Relaxed structures: Al(111) on CaF2(110) (fluorite structure)

The metal film is strained to fit the substrate, and the learned potential PET-MAD placed it. DFT then relaxed the substrate's upper half and the film's two nearest planes, with the rest of the film rigid.

The strained film alone (48 Al atoms), relaxed in r2SCAN+rVV10:
48
Lattice="0 5.4162 0 -15.3192 0 0 0 0 28.6156" pbc="T T F"
Al -1.234 0.698 16.048
Al -8.899 2.004 16.046
Al -1.254 3.409 16.039
Al -11.452 0.663 16.051
Al -6.345 0.656 16.051
Al -13.988 2.018 16.054
Al -3.791 2.025 16.053
Al -11.446 3.374 16.052
Al -6.347 3.361 16.061
Al -14.009 4.726 16.051
Al -8.897 4.715 16.054
Al -3.8 4.734 16.052
Al -14.921 0.667 18.383
Al -9.813 0.677 18.38
Al -4.708 0.668 18.384
Al -12.372 2.024 18.376
Al -7.265 2.031 18.367
Al -2.159 2.021 18.39
Al -14.924 3.375 18.381
Al -9.819 3.384 18.391
Al -4.714 3.376 18.38
Al -12.368 4.732 18.383
Al -7.264 4.738 18.39
Al -2.152 4.729 18.376
Al -13.254 0.669 20.684
Al -8.147 0.669 20.684
Al -3.041 0.669 20.684
Al -10.701 2.023 20.684
Al -5.594 2.023 20.684
Al -0.488 2.023 20.684
Al -13.254 3.377 20.684
Al -8.147 3.377 20.684
Al -3.041 3.377 20.684
Al -10.701 4.731 20.684
Al -5.594 4.731 20.684
Al -0.488 4.731 20.684
Al -11.552 0.669 22.987
Al -6.445 0.669 22.987
Al -1.339 0.669 22.987
Al -14.105 2.023 22.987
Al -8.998 2.023 22.987
Al -3.892 2.023 22.987
Al -11.552 3.377 22.987
Al -6.445 3.377 22.987
Al -1.339 3.377 22.987
Al -14.105 4.731 22.987
Al -8.998 4.731 22.987
Al -3.892 4.731 22.987

The substrate's slab alone (20 Ca and 40 F atoms), relaxed in r2SCAN+rVV10:
60
Lattice="0 5.4162 0 -15.3192 0 0 0 0 28.6156" pbc="T T F"
F -13.405 1.294 5.5
F -9.575 1.294 5.5
F -5.745 1.294 5.5
F -1.915 1.294 5.5
F -13.404 4.127 5.501
F -9.575 4.127 5.501
F -5.745 4.127 5.501
F -1.915 4.127 5.501
Ca -11.49 0.003 5.657
Ca -7.66 0.003 5.657
Ca -3.83 0.003 5.657
Ca 0 0.003 5.657
F -11.49 1.362 7.443
F -7.66 1.362 7.443
F -3.83 1.362 7.443
F 0 1.362 7.443
Ca -13.404 2.71 7.361
Ca -9.575 2.71 7.361
Ca -5.745 2.71 7.361
Ca -1.915 2.71 7.361
F -11.49 4.058 7.443
F -7.66 4.058 7.443
F -3.83 4.058 7.443
F 0 4.058 7.443
Ca -11.489 0 9.341
Ca -7.66 0 9.341
Ca -3.83 0 9.341
Ca 0 0 9.341
F -13.404 1.354 9.341
F -9.575 1.354 9.341
F -5.745 1.354 9.341
F -1.915 1.354 9.341
F -13.404 4.062 9.341
F -9.575 4.062 9.341
F -5.745 4.062 9.341
F -1.915 4.062 9.341
F -11.49 1.36 11.239
F -7.66 1.36 11.239
F -3.83 1.36 11.239
F 0 1.36 11.239
F -11.49 4.056 11.239
F -7.66 4.056 11.239
F -3.83 4.056 11.239
F 0 4.056 11.239
Ca -13.405 2.708 11.322
Ca -9.575 2.708 11.322
Ca -5.745 2.708 11.322
Ca -1.915 2.708 11.322
Ca -11.49 0.001 13.025
Ca -7.66 0.001 13.025
Ca -3.83 0.001 13.025
Ca 0 0.001 13.025
F -13.404 1.293 13.18
F -9.575 1.293 13.18
F -5.745 1.293 13.18
F -1.915 1.293 13.18
F -13.405 4.126 13.18
F -9.575 4.126 13.18
F -5.745 4.126 13.18
F -1.915 4.126 13.18

The strained film alone (48 Al atoms), relaxed in r2SCAN+rVV10:
48
Lattice="0 5.4162 0 -15.3192 0 0 0 0 28.6156" pbc="T T F"
Al -11.429 0.583 15.33
Al -6.323 0.583 15.33
Al -1.216 0.583 15.33
Al -13.982 1.937 15.33
Al -8.876 1.937 15.33
Al -3.77 1.937 15.33
Al -11.429 3.291 15.33
Al -6.323 3.291 15.33
Al -1.216 3.291 15.33
Al -13.982 4.645 15.33
Al -8.876 4.645 15.33
Al -3.77 4.645 15.33
Al -14.96 0.585 17.658
Al -9.853 0.585 17.658
Al -4.747 0.585 17.658
Al -12.406 1.939 17.658
Al -7.3 1.939 17.658
Al -2.194 1.939 17.658
Al -14.96 3.293 17.658
Al -9.853 3.293 17.658
Al -4.747 3.293 17.658
Al -12.406 4.647 17.658
Al -7.3 4.647 17.658
Al -2.194 4.647 17.658
Al -13.28 0.582 19.959
Al -8.174 0.582 19.959
Al -3.068 0.582 19.959
Al -10.727 1.936 19.959
Al -5.621 1.936 19.959
Al -0.514 1.936 19.959
Al -13.28 3.29 19.959
Al -8.174 3.29 19.959
Al -3.068 3.29 19.959
Al -10.727 4.644 19.959
Al -5.621 4.644 19.959
Al -0.514 4.644 19.959
Al -11.578 0.582 22.263
Al -6.472 0.582 22.263
Al -1.366 0.582 22.263
Al -14.132 1.936 22.263
Al -9.025 1.936 22.263
Al -3.919 1.936 22.263
Al -11.578 3.29 22.263
Al -6.472 3.29 22.263
Al -1.366 3.29 22.263
Al -14.132 4.644 22.263
Al -9.025 4.644 22.263
Al -3.919 4.644 22.263
